Relaxed structures from a DFT study of one NO molecule in organosilicate glass (SiCOH) with one methyl group to three Si (modelled as Si30C10O55H30)

They can include metastable forms, forms that only their symmetry keeps from distorting, and reference structures, such as a clean host or a free molecule. Many lattices were held, and may come from another functional. Learned potentials proposed many of the starting structures, and made any amorphous part.

A cell of the film with one added NO (10 C, 30 H, 1 N, 56 O and 30 Si atoms, net moment 1 μB), relaxed in r2SCAN+rVV10:
127
Lattice="11.9512 -0.0943 0.067 -0.0942 12.1278 0.0674 0.0664 0.0679 11.9111" pbc="T T T"
O 2.629 5.909 0.149
Si 2.792 2.422 0.215
Si 9.534 11.757 0.306
O 3.014 10.681 0.425
O 8.819 3.66 0.587
Si 8.412 5.244 0.634
C 7.866 11.059 0.607
O 3.506 1.111 0.844
O 9.78 6.114 0.87
H 7.928 10.007 0.904
O 0.378 6.895 1.301
O 1.872 3.077 1.354
H 7.329 11.611 1.383
O 11.575 4.331 1.522
Si 2.78 11.851 1.518
O 10.524 11.562 1.596
O 1.176 12.063 1.658
Si 11.083 5.841 1.786
H 6.338 4.927 1.869
C 7.231 5.547 2.003
H 6.915 6.595 2.021
O 11.556 1.834 2.083
Si 0.488 3.263 2.134
Si 11.795 0.252 2.266
O 8.581 1.524 2.741
N 8.518 2.659 3.002
H 7.68 5.301 2.97
H 4.589 11.179 3.056
C 3.504 11.31 3.114
H 5.254 1.246 3.234
H 4.17 2.64 3.175
H 9.627 8.612 3.175
O 10.681 6.011 3.344
H 11.377 8.621 3.427
H 3.065 10.334 3.356
H 5.886 2.863 3.544
H 8.357 10.918 3.458
H 10.461 10.108 3.62
C 5.024 2.202 3.705
O 0.863 3.6 3.66
C 10.43 9.034 3.79
O 11.805 -0.047 3.85
H 5.541 5.762 3.874
H 3.27 11.989 3.938
H 7.369 -0.01 4.114
C 7.74 11.141 4.331
H 6.934 10.396 4.371
H 4.925 7.182 4.717
O 2.733 5.021 4.834
Si 10.599 5.7 4.934
C 5.319 6.171 4.861
Si 1.281 4.339 5.028
O 10.791 2.056 5.167
O 9.634 4.427 5.24
Si 11.381 0.547 5.287
O 0.146 5.437 5.392
H 6.258 6.24 5.42
Si 4.711 2.12 5.515
Si 10.199 8.621 5.566
Si 4.098 5.126 5.731
O 9.999 6.997 5.694
O 3.284 1.409 5.9
O 8.312 2.222 5.944
Si 8.667 11.039 5.924
Si 9.741 2.987 5.978
O 10.149 11.718 5.95
O 4.677 3.645 6.076
O 0.75 0.683 6.156
O 1.397 3.256 6.224
O 8.933 9.446 6.232
O 5.875 1.287 6.28
H 4.488 9.01 6.448
O 11.534 9.031 6.4
Si 1.874 1.756 6.618
Si 7.368 1.296 6.902
H 4.295 10.678 7.013
O 7.802 11.88 7.033
O 3.714 5.787 7.151
C 4.477 9.648 7.338
O 10.256 3.179 7.495
O 1.703 9.287 7.816
H 5.469 9.606 7.798
Si 0.091 9.23 7.853
H 5.862 6.83 8.128
O 2.033 1.687 8.226
O 1.289 6.04 8.158
H 7.626 6.723 8.306
O 7.407 1.96 8.357
Si 2.874 6.083 8.471
Si 3.167 9.11 8.501
O 11.449 10.451 8.649
C 6.683 6.87 8.847
O 11.511 7.857 8.768
H 4.993 0.721 8.926
Si 10.693 3.718 8.95
O 10.769 5.337 8.954
O 3.304 7.556 8.985
Si 0.036 6.468 9.104
H 4.104 2.193 9.302
O 0.222 3.29 9.277
H 6.709 7.872 9.288
Si 1.079 1.946 9.513
O 6.374 4.117 9.501
C 4.939 1.568 9.618
Si 6.518 2.497 9.614
O 3.208 5.016 9.639
O 11.988 0.637 9.734
O 3.222 9.971 9.878
O 9.629 3.213 10.033
Si 11.61 11.201 10.068
Si 6.527 5.602 10.161
H 4.727 1.162 10.61
O 0.525 6.471 10.646
O 1.976 2.076 10.838
O 0.877 10.665 10.847
O 10.253 11.074 10.928
O 7.39 2.186 10.958
O 7.845 5.705 11.108
O 5.22 5.844 11.137
Si 3.766 5.142 11.162
Si 2.281 9.958 11.192
Si 8.908 2.6 11.337
H 7.342 11.182 11.597
O 3.937 3.632 11.738
O 1.972 8.462 11.7
O 9.672 1.296 11.863
Si 1.416 6.972 11.902

A cell of the film with one added NO (10 C, 30 H, 1 N, 56 O and 30 Si atoms, net moment 1 μB), relaxed in r2SCAN+rVV10:
127
Lattice="12.0529 -0.1665 0.149 -0.1665 11.8521 0.194 0.1479 0.1981 12.4905" pbc="T T T"
O 10.376 0.078 0.242
O 3.815 9.132 0.522
H 2.911 3.973 0.577
C 8.311 9.494 0.551
H 9.389 9.653 0.608
O 4.229 1.2 0.689
Si 2.641 1.555 0.763
Si 8.748 5.395 0.759
H 7.825 10.363 0.999
H 1.277 3.559 1.131
O 5.663 7.336 1.13
H 10.208 7.33 1.121
O 6.655 2.135 1.177
C 2.338 3.306 1.232
H 8.055 8.624 1.16
O 9.317 2.149 1.442
Si 10.114 0.766 1.678
Si 5.456 1.194 1.715
O 7.973 4.356 1.749
H 2.776 6.376 1.694
Si 4.414 8.206 1.72
O 1.913 0.526 1.821
C 9.729 6.577 1.754
Si 7.921 2.772 1.97
O 5.86 11.54 2.135
H 2.643 3.502 2.265
H 10.517 6.016 2.266
C 3.138 7.095 2.435
O 11.494 1.081 2.469
H 9.132 7.09 2.513
O 9.022 11.611 2.713
H 2.282 7.673 2.796
Si 0.735 0.468 2.933
O 4.996 9.156 2.911
O 4.912 1.74 3.154
H 11.726 7.734 3.159
H 3.549 6.532 3.279
Si 5.717 10.503 3.383
O 7.765 2.413 3.525
O 0.115 10.8 3.463
N 11.76 4.151 3.715
O 10.702 3.703 3.908
O 7.204 10.171 3.949
Si 8.597 10.979 4.135
C 11.719 7.911 4.236
O 1.222 1.183 4.293
H 0.65 7.808 4.485
O 4.856 11.265 4.543
Si 4.929 1.024 4.618
Si 11.353 9.66 4.644
O 9.748 9.962 4.599
H 10.977 7.242 4.684
O 8.577 0.357 4.99
Si 7.772 1.771 4.995
O 3.62 1.455 5.417
O 6.236 1.515 5.444
H 6.325 7.777 5.461
Si 2.017 1.49 5.678
H 1.755 3.938 5.673
O 8.494 2.837 5.943
H 6.929 6.186 5.957
H 5.191 6.522 5.993
C 6.18 6.956 6.171
O 11.821 9.971 6.162
C 1.486 3.114 6.341
H 0.398 3.123 6.477
O 1.73 0.336 6.776
H 11.984 6.665 7.046
H 1.946 3.288 7.318
Si 8.938 3.233 7.432
O 9.748 4.631 7.392
H 0.758 5.455 7.649
Si 11.33 10.098 7.69
C 0.059 6.276 7.83
Si 6.336 7.547 7.902
O 3.205 10.302 7.93
O 10.506 11.469 7.899
O 9.89 2.059 8.032
O 7.775 8.291 8.104
O 10.384 8.849 8.054
O 5.175 8.632 8.231
Si 1.922 11.238 8.213
O 8.111 0.079 8.273
O 7.61 3.359 8.34
H 3.663 4.623 8.37
Si 9.649 0.533 8.523
O 0.615 10.292 8.463
Si 10.502 5.471 8.586
H 0.508 6.957 8.56
O 6.215 6.293 8.938
Si 9.169 8.21 8.91
Si 4.471 9.92 8.876
O 5.448 11.212 8.895
H 3.115 6.14 9.103
O 9.539 6.657 9.142
O 2.417 0.273 9.345
C 3.604 5.182 9.31
Si 6.756 11.843 9.588
O 10.689 4.439 9.818
Si 7.186 3.006 9.867
O 6.645 1.485 9.954
H 2.974 4.612 10
Si 5.298 5.436 9.975
O 9.854 0.453 10.129
O 6.01 4.008 10.288
O 9.045 9.025 10.303
O 3.966 9.567 10.368
H 1.327 7.991 10.646
O 0.225 0.322 10.685
O 8.502 3.189 10.801
O 7.208 10.903 10.811
Si 1.82 0.237 10.851
Si 10.01 3.722 11.088
O 6.666 8.399 11.246
Si 10.913 0.858 11.275
Si 7.858 9.512 11.322
O 10.987 2.469 11.415
O 5.239 6.223 11.408
H 2.538 6.997 11.484
C 1.951 7.919 11.544
O 2.262 1.508 11.736
Si 3.03 9.405 11.681
O 2.091 10.732 11.796
Si 6.368 7.101 12.164
O 9.938 4.775 12.305
O 7.757 6.29 12.327
H 1.279 7.842 12.406

A cell of the film with one added NO (10 C, 30 H, 1 N, 56 O and 30 Si atoms, net moment 1 μB), relaxed in r2SCAN+rVV10:
127
Lattice="12.0529 -0.1665 0.149 -0.1665 11.8521 0.194 0.1479 0.1981 12.4905" pbc="T T T"
O 10.37 0.081 0.236
O 3.819 9.136 0.518
C 8.325 9.488 0.542
H 2.892 3.984 0.575
H 9.402 9.651 0.595
O 4.23 1.2 0.685
Si 2.645 1.561 0.752
Si 8.752 5.399 0.756
H 7.838 10.352 0.999
O 5.672 7.346 1.127
H 10.239 7.315 1.124
H 8.075 8.612 1.145
O 6.65 2.148 1.172
C 2.342 3.308 1.239
H 1.276 3.554 1.168
O 9.31 2.151 1.435
Si 10.109 0.771 1.672
Si 5.457 1.201 1.711
O 7.976 4.364 1.749
H 2.787 6.38 1.684
Si 4.421 8.212 1.716
O 1.906 0.529 1.801
C 9.74 6.573 1.754
Si 7.918 2.78 1.967
O 5.867 11.55 2.133
H 2.674 3.495 2.265
H 10.51 5.998 2.279
C 3.148 7.096 2.429
O 11.492 1.088 2.46
H 9.142 7.099 2.504
O 9.022 11.615 2.711
H 2.292 7.671 2.793
Si 0.735 0.471 2.92
O 5.001 9.162 2.907
O 4.909 1.746 3.149
H 11.72 7.74 3.151
H 3.562 6.529 3.269
Si 5.718 10.511 3.38
O 7.752 2.419 3.52
O 0.112 10.805 3.453
O 11.672 4.177 3.898
O 7.203 10.183 3.953
N 10.846 3.374 4.081
Si 8.597 10.989 4.135
C 11.716 7.918 4.228
O 1.225 1.19 4.279
H 0.649 7.816 4.474
O 4.848 11.27 4.535
Si 4.924 1.029 4.612
Si 11.352 9.666 4.637
O 9.747 9.971 4.6
H 10.978 7.248 4.68
O 8.578 0.37 4.987
Si 7.766 1.78 4.991
O 3.617 1.462 5.411
O 6.231 1.514 5.44
H 6.316 7.769 5.457
Si 2.013 1.491 5.67
H 1.7 3.936 5.656
O 8.474 2.853 5.942
H 6.916 6.176 5.954
H 5.179 6.519 5.995
C 6.171 6.949 6.169
O 11.825 9.975 6.154
C 1.477 3.111 6.339
H 0.397 3.1 6.519
O 1.729 0.332 6.762
H 11.991 6.658 7.047
H 1.975 3.302 7.295
Si 8.932 3.237 7.43
O 9.742 4.635 7.385
H 0.757 5.446 7.655
Si 11.327 10.1 7.68
C 0.06 6.269 7.833
Si 6.333 7.544 7.898
O 3.203 10.302 7.928
O 10.498 11.468 7.886
O 9.887 2.06 8.017
O 10.383 8.848 8.04
O 7.773 8.287 8.095
O 5.174 8.632 8.225
Si 1.92 11.24 8.205
O 8.107 0.088 8.274
O 7.61 3.359 8.349
H 3.658 4.62 8.38
Si 9.647 0.536 8.514
O 0.61 10.298 8.458
Si 10.498 5.471 8.582
H 0.507 6.949 8.565
O 6.21 6.292 8.937
Si 9.168 8.212 8.899
Si 4.469 9.918 8.873
O 5.446 11.21 8.897
H 3.105 6.131 9.119
O 9.54 6.66 9.137
O 2.414 0.281 9.332
C 3.601 5.176 9.322
Si 6.752 11.846 9.59
O 10.675 4.434 9.81
Si 7.182 3.004 9.874
O 6.63 1.487 9.957
H 2.978 4.6 10.014
Si 5.296 5.437 9.979
O 9.864 0.457 10.119
O 6.011 4.011 10.296
O 9.047 9.033 10.288
O 3.965 9.559 10.364
O 0.233 0.33 10.693
H 1.312 8.011 10.656
Si 1.829 0.251 10.844
O 8.498 3.178 10.809
O 7.213 10.909 10.811
Si 10.005 3.72 11.087
O 6.672 8.403 11.239
Si 10.916 0.862 11.271
Si 7.865 9.516 11.315
O 10.989 2.472 11.413
O 5.242 6.229 11.409
H 2.52 7.009 11.488
C 1.94 7.935 11.551
O 2.282 1.527 11.717
Si 3.031 9.412 11.68
O 2.107 10.749 11.792
Si 6.374 7.108 12.161
O 9.938 4.778 12.299
O 7.762 6.297 12.325
H 1.273 7.864 12.417

A cell of the film with one added NO (10 C, 30 H, 1 N, 56 O and 30 Si atoms, net moment 1 μB), relaxed in r2SCAN+rVV10:
127
Lattice="12.0529 -0.1665 0.149 -0.1665 11.8521 0.194 0.1479 0.1981 12.4905" pbc="T T T"
O 10.346 0.078 0.233
O 3.819 9.132 0.546
H 2.929 3.959 0.599
C 8.344 9.465 0.551
H 9.421 9.628 0.599
O 4.225 1.151 0.677
Si 8.731 5.379 0.748
Si 2.647 1.542 0.778
H 7.86 10.321 1.024
O 5.67 7.333 1.128
H 8.099 8.579 1.142
O 6.654 2.083 1.157
H 1.326 3.553 1.245
H 10.243 7.258 1.201
C 2.389 3.291 1.28
O 9.312 2.146 1.444
Si 10.108 0.763 1.676
Si 5.455 1.147 1.699
O 7.923 4.332 1.7
H 2.805 6.341 1.685
Si 4.417 8.19 1.731
O 1.913 0.511 1.829
C 9.705 6.517 1.799
Si 7.902 2.752 1.95
O 5.859 11.495 2.126
H 2.758 3.471 2.294
H 10.443 5.919 2.344
C 3.141 7.069 2.429
O 11.493 1.073 2.457
H 9.091 7.043 2.535
O 9.024 11.604 2.718
H 2.272 7.643 2.767
Si 0.724 0.449 2.929
O 5 9.122 2.938
O 4.913 1.7 3.136
H 11.664 7.741 3.139
H 3.54 6.52 3.287
Si 5.731 10.473 3.386
O 0.089 10.783 3.444
O 7.744 2.42 3.511
O 7.218 10.15 3.948
Si 8.597 10.979 4.141
C 11.665 7.896 4.22
O 1.201 1.148 4.3
H 0.584 7.745 4.457
Si 4.929 1.004 4.609
Si 11.348 9.651 4.644
O 9.747 9.976 4.635
O 4.882 11.243 4.551
H 10.898 7.247 4.655
O 8.555 0.364 4.983
Si 7.757 1.781 4.983
N 2.638 9.484 5.115
O 3.611 1.425 5.395
O 6.223 1.525 5.437
H 6.294 7.8 5.459
H 1.729 3.925 5.585
O 3.061 8.494 5.561
Si 2.011 1.478 5.669
O 8.49 2.848 5.923
H 6.921 6.213 5.941
H 5.178 6.531 5.993
C 6.165 6.974 6.165
O 11.847 9.951 6.158
C 1.49 3.122 6.289
H 0.407 3.126 6.458
O 1.728 0.357 6.8
H 11.964 6.675 7.028
H 1.978 3.338 7.245
Si 8.927 3.234 7.418
O 9.731 4.635 7.394
H 0.747 5.46 7.611
Si 11.335 10.1 7.681
C 0.051 6.28 7.808
Si 6.331 7.557 7.899
O 10.503 11.471 7.867
O 9.881 2.059 8.011
O 10.385 8.854 8.045
O 3.206 10.322 7.966
O 7.773 8.296 8.095
O 5.17 8.638 8.241
Si 1.919 11.256 8.234
O 8.111 0.076 8.277
O 7.594 3.346 8.322
H 3.66 4.633 8.367
Si 9.651 0.532 8.504
H 0.51 6.955 8.537
O 0.611 10.306 8.468
Si 10.5 5.475 8.578
O 6.216 6.297 8.929
Si 9.169 8.215 8.901
Si 4.472 9.921 8.902
O 5.457 11.206 8.925
H 3.113 6.146 9.107
O 9.541 6.663 9.137
C 3.605 5.188 9.309
O 2.408 0.291 9.365
Si 6.767 11.845 9.604
O 10.7 4.445 9.811
Si 7.184 3.009 9.856
O 6.644 1.489 9.96
H 2.978 4.615 10.001
Si 5.3 5.442 9.968
O 9.872 0.452 10.107
O 6.013 4.015 10.282
O 9.047 9.032 10.292
O 3.969 9.559 10.391
O 0.224 0.31 10.715
H 1.309 8.019 10.678
O 8.507 3.194 10.777
O 7.233 10.92 10.835
Si 1.82 0.25 10.874
Si 10.014 3.724 11.075
O 6.667 8.417 11.246
Si 10.909 0.856 11.273
Si 7.872 9.516 11.326
O 10.986 2.467 11.407
O 5.245 6.233 11.4
H 2.517 7.013 11.504
C 1.938 7.939 11.572
Si 3.033 9.414 11.706
O 2.248 1.53 11.752
O 2.113 10.754 11.821
Si 6.373 7.112 12.157
O 9.933 4.773 12.295
O 7.768 6.31 12.311
H 1.272 7.865 12.438

A cell of the film with one added NO (10 C, 30 H, 1 N, 56 O and 30 Si atoms, net moment 1 μB), relaxed in r2SCAN+rVV10:
127
Lattice="12.0529 -0.1665 0.149 -0.1665 11.8521 0.194 0.1479 0.1981 12.4905" pbc="T T T"
O 10.385 0.075 0.244
O 3.807 9.137 0.542
C 8.338 9.476 0.544
H 2.911 3.958 0.578
H 9.416 9.636 0.585
O 4.229 1.164 0.684
Si 2.647 1.541 0.768
Si 8.735 5.382 0.757
H 7.858 10.337 1.014
O 5.661 7.342 1.133
H 8.094 8.595 1.143
O 6.66 2.094 1.164
H 1.309 3.546 1.224
H 10.249 7.265 1.191
C 2.374 3.29 1.261
O 9.319 2.143 1.434
Si 10.119 0.763 1.68
Si 5.46 1.16 1.706
O 7.939 4.335 1.72
H 2.824 6.333 1.692
Si 4.409 8.202 1.73
O 1.909 0.509 1.816
C 9.716 6.526 1.796
Si 7.915 2.752 1.955
O 5.861 11.506 2.128
H 2.741 3.476 2.275
H 10.458 5.931 2.34
C 3.135 7.078 2.43
O 11.494 1.078 2.477
H 9.105 7.055 2.533
H 2.249 7.637 2.745
O 9.025 11.607 2.712
Si 0.732 0.449 2.929
O 4.983 9.142 2.935
O 4.922 1.716 3.144
H 11.707 7.723 3.168
H 3.529 6.544 3.302
Si 5.733 10.482 3.388
O 0.101 10.782 3.446
O 7.769 2.41 3.515
O 7.223 10.135 3.93
Si 8.599 10.967 4.13
C 11.687 7.893 4.246
O 1.227 1.149 4.294
H 0.602 7.758 4.509
Si 4.947 1.021 4.617
Si 11.355 9.65 4.646
O 9.751 9.963 4.612
O 4.912 11.264 4.561
H 10.917 7.244 4.675
O 8.55 0.343 4.982
Si 7.775 1.773 4.988
O 2.528 9.548 4.955
O 3.627 1.435 5.406
O 6.237 1.549 5.446
H 6.274 7.768 5.459
N 3.196 8.739 5.461
H 1.721 3.915 5.617
Si 2.026 1.471 5.67
O 8.523 2.828 5.929
H 6.92 6.19 5.95
H 5.174 6.493 6.01
C 6.158 6.945 6.172
O 11.825 9.976 6.162
C 1.488 3.102 6.312
H 0.405 3.096 6.48
O 1.746 0.327 6.781
H 11.969 6.669 7.032
H 1.974 3.311 7.27
Si 8.929 3.229 7.429
O 9.727 4.632 7.404
H 0.742 5.452 7.624
Si 11.323 10.104 7.687
C 0.049 6.276 7.814
Si 6.329 7.542 7.9
O 10.498 11.475 7.893
O 9.876 2.06 8.048
O 10.377 8.853 8.044
O 3.196 10.286 7.954
O 7.769 8.287 8.087
O 5.168 8.622 8.245
Si 1.919 11.237 8.227
O 8.104 0.073 8.283
O 7.583 3.341 8.316
H 3.655 4.641 8.371
Si 9.641 0.53 8.528
H 0.508 6.952 8.543
O 0.604 10.299 8.469
Si 10.497 5.476 8.584
O 6.219 6.29 8.941
Si 9.161 8.214 8.899
Si 4.467 9.908 8.896
O 5.442 11.201 8.91
H 3.115 6.157 9.111
O 9.538 6.664 9.142
C 3.6 5.196 9.314
O 2.421 0.273 9.353
Si 6.749 11.841 9.599
O 10.697 4.449 9.817
Si 7.174 3.004 9.852
O 6.63 1.485 9.956
H 2.967 4.626 10.003
Si 5.296 5.439 9.976
O 9.854 0.44 10.133
O 6.003 4.007 10.283
O 9.032 9.037 10.286
O 3.964 9.557 10.388
O 0.228 0.329 10.684
H 1.313 7.997 10.672
O 8.499 3.193 10.771
O 7.204 10.913 10.831
Si 1.821 0.244 10.858
Si 10.005 3.723 11.075
O 6.661 8.409 11.25
Si 10.912 0.856 11.275
Si 7.859 9.516 11.322
O 10.977 2.467 11.406
O 5.243 6.224 11.412
H 2.527 7.003 11.504
C 1.94 7.925 11.567
O 2.264 1.518 11.739
Si 3.023 9.408 11.7
O 2.092 10.741 11.807
Si 6.368 7.109 12.167
O 9.924 4.771 12.296
O 7.761 6.308 12.33
H 1.273 7.848 12.433

A cell of the film with one added NO (10 C, 30 H, 1 N, 56 O and 30 Si atoms, net moment 1 μB), relaxed in r2SCAN+rVV10:
127
Lattice="12.0529 -0.1665 0.149 -0.1665 11.8521 0.194 0.1479 0.1981 12.4905" pbc="T T T"
O 10.415 0.065 0.253
O 3.845 9.162 0.498
C 8.308 9.486 0.548
H 2.947 3.971 0.616
H 9.385 9.655 0.593
O 4.225 1.171 0.708
Si 2.643 1.55 0.757
Si 8.746 5.385 0.769
H 7.82 10.348 1.006
H 1.3 3.565 1.14
O 5.627 7.317 1.142
H 10.247 7.293 1.14
O 6.634 2.14 1.194
C 2.357 3.299 1.249
H 8.069 8.61 1.156
O 9.297 2.115 1.425
Si 10.116 0.751 1.685
Si 5.453 1.177 1.732
H 2.764 6.38 1.732
Si 4.394 8.224 1.711
O 1.881 0.52 1.789
O 7.993 4.34 1.766
C 9.74 6.555 1.768
Si 7.918 2.756 1.974
O 5.878 11.533 2.153
H 2.649 3.469 2.29
H 10.504 5.973 2.295
C 3.048 7.189 2.412
O 11.476 1.083 2.503
H 9.146 7.085 2.518
H 2.166 7.81 2.593
O 9.027 11.582 2.708
Si 0.732 0.467 2.93
O 4.993 9.152 2.909
O 5.198 4.756 2.97
O 4.904 1.708 3.176
H 11.722 7.728 3.165
H 3.347 6.742 3.365
Si 5.73 10.486 3.393
O 7.774 2.392 3.529
O 0.12 10.799 3.471
O 7.216 10.139 3.949
N 5.112 4.516 4.106
Si 8.606 10.952 4.131
C 11.744 7.907 4.242
O 1.263 1.181 4.275
H 0.689 7.817 4.463
Si 4.945 0.997 4.643
Si 11.365 9.652 4.65
O 9.757 9.936 4.598
O 4.878 11.24 4.565
H 11.022 7.231 4.712
O 8.586 0.33 4.985
Si 7.789 1.749 4.999
H 6.347 7.733 5.446
O 3.642 1.427 5.45
O 6.256 1.495 5.457
H 1.797 3.937 5.621
Si 2.033 1.488 5.673
O 8.531 2.808 5.94
H 6.89 6.129 5.98
H 5.165 6.531 6
C 6.169 6.932 6.171
O 11.821 9.968 6.17
C 1.51 3.128 6.3
H 0.421 3.153 6.422
O 1.711 0.345 6.772
H 11.974 6.666 7.044
H 1.961 3.32 7.279
Si 8.937 3.219 7.437
O 9.735 4.623 7.405
H 0.75 5.453 7.638
Si 11.329 10.099 7.698
C 0.052 6.273 7.826
Si 6.333 7.545 7.895
O 3.202 10.311 7.908
O 10.503 11.469 7.905
O 9.884 2.056 8.067
O 7.775 8.282 8.089
O 10.384 8.85 8.067
O 5.178 8.641 8.206
Si 1.92 11.246 8.204
O 8.112 0.072 8.288
O 7.589 3.337 8.319
H 3.655 4.645 8.355
Si 9.648 0.524 8.542
O 0.617 10.299 8.469
Si 10.499 5.468 8.589
H 0.504 6.951 8.557
O 6.204 6.302 8.943
Si 9.162 8.206 8.91
Si 4.467 9.925 8.853
O 5.442 11.218 8.881
H 3.1 6.144 9.118
O 9.537 6.654 9.146
O 2.43 0.285 9.329
C 3.595 5.186 9.306
Si 6.746 11.838 9.591
O 10.697 4.441 9.822
Si 7.175 3 9.853
O 6.634 1.48 9.959
H 2.969 4.599 9.987
Si 5.288 5.435 9.972
O 9.857 0.428 10.148
O 6.001 4.005 10.272
O 9.021 9.019 10.301
O 3.961 9.564 10.342
O 0.242 0.346 10.675
H 1.334 7.998 10.658
Si 1.837 0.258 10.837
O 8.495 3.192 10.778
O 7.181 10.891 10.815
Si 10.002 3.719 11.082
Si 10.923 0.853 11.282
O 6.651 8.386 11.263
Si 7.839 9.503 11.326
O 10.973 2.464 11.416
O 5.232 6.206 11.414
H 2.541 7.013 11.512
C 1.957 7.938 11.557
O 2.291 1.529 11.716
Si 3.041 9.422 11.669
O 2.108 10.753 11.783
Si 6.351 7.088 12.181
O 9.924 4.771 12.299
O 7.741 6.284 12.359
H 1.285 7.877 12.42

A cell of the film with one added NO (10 C, 30 H, 1 N, 56 O and 30 Si atoms, net moment 1 μB), relaxed in r2SCAN+rVV10:
127
Lattice="12.0529 -0.1665 0.149 -0.1665 11.8521 0.194 0.1479 0.1981 12.4905" pbc="T T T"
O 10.399 0.067 0.246
O 3.83 9.15 0.518
H 2.875 3.974 0.627
C 8.3 9.487 0.575
H 9.377 9.649 0.629
O 4.23 1.2 0.696
Si 2.64 1.544 0.762
Si 8.748 5.389 0.757
H 7.814 10.354 1.026
H 1.238 3.512 1.14
O 6.669 2.105 1.171
O 5.619 7.304 1.152
H 10.246 7.296 1.151
H 8.048 8.615 1.182
C 2.303 3.282 1.255
O 9.326 2.135 1.437
Si 10.124 0.755 1.681
Si 5.462 1.18 1.715
O 7.986 4.339 1.742
Si 4.389 8.215 1.728
O 1.908 0.497 1.802
H 2.752 6.377 1.756
C 9.737 6.55 1.769
Si 7.928 2.755 1.962
O 5.856 11.524 2.138
H 2.585 3.463 2.297
H 10.499 5.965 2.295
C 3.055 7.174 2.442
O 11.497 1.065 2.485
H 9.138 7.072 2.521
N 5.167 4.573 2.708
H 2.18 7.795 2.656
O 9.026 11.6 2.711
Si 0.743 0.448 2.929
O 4.994 9.147 2.921
O 4.919 1.722 3.158
H 11.703 7.723 3.173
H 3.379 6.711 3.379
Si 5.721 10.492 3.391
O 7.772 2.407 3.52
O 0.124 10.782 3.473
O 5.401 4.803 3.826
O 7.21 10.159 3.949
Si 8.601 10.97 4.133
O 1.253 1.165 4.28
C 11.716 7.9 4.25
H 0.655 7.8 4.479
Si 4.942 1.015 4.627
O 9.751 9.955 4.603
O 4.871 11.256 4.558
H 10.984 7.23 4.713
Si 11.355 9.65 4.655
O 8.579 0.349 4.985
Si 7.782 1.768 4.991
O 3.636 1.455 5.425
O 6.248 1.518 5.447
H 6.37 7.785 5.475
H 1.733 3.927 5.616
Si 2.03 1.484 5.67
O 8.518 2.831 5.934
H 6.933 6.178 5.97
H 5.204 6.552 5.984
C 6.2 6.964 6.179
O 11.815 9.961 6.176
C 1.484 3.114 6.305
H 0.399 3.113 6.455
O 1.738 0.336 6.772
H 11.961 6.68 7.039
H 1.955 3.321 7.272
Si 8.928 3.228 7.433
O 9.723 4.633 7.407
H 0.742 5.459 7.614
Si 11.329 10.102 7.704
C 0.047 6.279 7.815
Si 6.343 7.547 7.912
O 3.208 10.299 7.924
O 10.507 11.476 7.902
O 9.878 2.061 8.049
O 7.777 8.295 8.126
O 10.384 8.858 8.09
O 5.176 8.627 8.233
Si 1.929 11.24 8.21
O 8.111 0.071 8.287
O 7.583 3.335 8.321
H 3.663 4.631 8.361
Si 9.647 0.531 8.533
H 0.507 6.949 8.548
O 0.619 10.301 8.47
Si 10.499 5.471 8.588
O 6.216 6.291 8.946
Si 9.168 8.209 8.937
Si 4.47 9.915 8.875
O 5.449 11.205 8.901
H 3.108 6.136 9.113
O 9.542 6.655 9.159
O 2.432 0.275 9.339
C 3.602 5.178 9.308
Si 6.754 11.835 9.6
O 10.706 4.435 9.813
Si 7.176 2.998 9.857
O 6.636 1.477 9.964
H 2.975 4.596 9.991
Si 5.294 5.431 9.976
O 9.858 0.442 10.138
O 6.004 4.001 10.285
O 9.033 9.008 10.337
O 3.96 9.56 10.364
O 0.238 0.339 10.676
H 1.335 7.977 10.667
Si 1.832 0.244 10.844
O 8.503 3.19 10.774
O 7.203 10.897 10.826
Si 10.009 3.72 11.075
Si 10.921 0.856 11.278
O 6.642 8.401 11.282
Si 7.844 9.506 11.348
O 10.98 2.467 11.418
O 5.232 6.211 11.412
H 2.55 6.999 11.518
C 1.958 7.919 11.566
O 2.286 1.514 11.724
Si 3.032 9.41 11.684
O 2.092 10.736 11.791
Si 6.347 7.093 12.185
O 9.927 4.781 12.284
O 7.743 6.297 12.354
H 1.286 7.85 12.429
